Relaxed point defects in LiNi7Mo8O32 (P2)

Each is one defect in a periodic cell, named by the atoms that it adds and removes. Nearby atoms may have rearranged, and its site needn't be the most stable one. Unless it was free, the lattice is the bulk crystal's, which may come from another functional.

One O vacancy (Li2Mo16Ni14O63), relaxed in r2SCAN:
95
Lattice="0 -8.7292 0 9.5207 0 0.0043 3.2858 -17.4585 13.9319" pbc="T T T"
Mo 9.388 -6.891 0.01
Mo 4.64 -6.336 0.008
Mo 4.641 -2.493 0.019
Mo 9.408 -1.957 0.017
O 5.868 -7.402 0.586
O 1.127 -5.841 0.566
O 1.128 -3.013 0.59
O 5.904 -1.46 0.577
O 1.087 -8.82 0.658
O 5.839 -4.416 0.654
Ni 7.158 -8.791 1.119
Ni 2.372 -4.428 1.082
O 8.651 -10.119 1.686
O 8.661 -7.498 1.651
O 3.882 -5.738 1.661
O 3.907 -3.072 1.692
Mo 5.59 -4.455 2.538
Mo 0.816 -8.778 2.56
O 6.578 -11.857 3.04
O 1.892 -10.081 3.016
O 1.712 -7.364 2.978
O 6.457 -5.87 2.958
O 1.808 -4.425 3.045
O 6.326 -9.053 3.083
Li 8.011 -6.956 3.338
Ni 2.982 -11.607 3.44
Ni 7.818 -10.431 3.497
Ni 3.024 -6.016 3.475
O 4.263 -13.131 3.92
O 9.035 -8.824 3.912
O 4.313 -7.397 4.021
O 9.16 -11.703 4.059
O 9.102 -5.699 4.103
Mo 10.076 -13.096 4.495
Mo 5.621 -8.356 4.577
O 2.253 -14.431 5.328
O 2.323 -11.769 5.325
O 7.081 -10.027 5.34
O 6.963 -7.309 5.293
Ni 3.791 -13.153 5.879
Ni 8.599 -8.739 5.865
O 4.936 -8.989 6.163
O 9.78 -16.03 6.423
O 9.877 -13.067 6.395
O 5.118 -11.796 6.366
O 9.856 -10.113 6.448
O 5.047 -14.577 6.458
Mo 6.298 -10.677 6.94
Mo 11.057 -15.013 7.001
Mo 11.088 -11.198 6.994
Mo 6.327 -15.501 7.18
O 7.394 -17.335 7.517
O 2.762 -16.103 7.535
O 7.582 -11.651 7.547
O 2.721 -13.13 7.585
O 2.825 -10.174 7.568
O 7.528 -14.386 7.655
Ni 4.027 -17.476 8.104
Ni 8.844 -13.037 8.121
O 5.569 -18.771 8.579
O 10.315 -14.423 8.644
O 10.345 -11.764 8.647
O 5.512 -16.122 8.672
Mo 7.241 -17.495 9.54
Mo 2.513 -13.131 9.522
O 8.268 -18.849 9.828
O 3.489 -20.496 9.925
O 8.208 -16.118 9.925
O 3.441 -14.499 9.91
O 3.495 -17.571 10.025
O 8.296 -13.103 10.05
Ni 9.524 -20.222 10.49
Ni 4.744 -19.123 10.458
Ni 9.505 -14.743 10.476
Li 4.711 -15.797 10.553
O 10.749 -21.852 10.914
O 6.046 -17.581 10.908
O 6.034 -20.479 10.975
O 10.778 -18.855 11.042
O 10.794 -16.123 10.985
O 6.059 -14.484 11.01
Mo 6.985 -21.849 11.425
Mo 11.771 -17.484 11.406
O 8.682 -23.191 12.304
O 8.688 -20.529 12.308
O 3.931 -18.848 12.296
O 3.888 -16.218 12.307
Ni 5.405 -17.499 12.84
Ni 10.192 -21.869 12.866
O 6.76 -21.842 13.34
O 11.519 -17.528 13.349
O 6.674 -24.828 13.368
O 11.426 -23.29 13.389
O 11.453 -20.477 13.392
O 6.692 -18.886 13.398
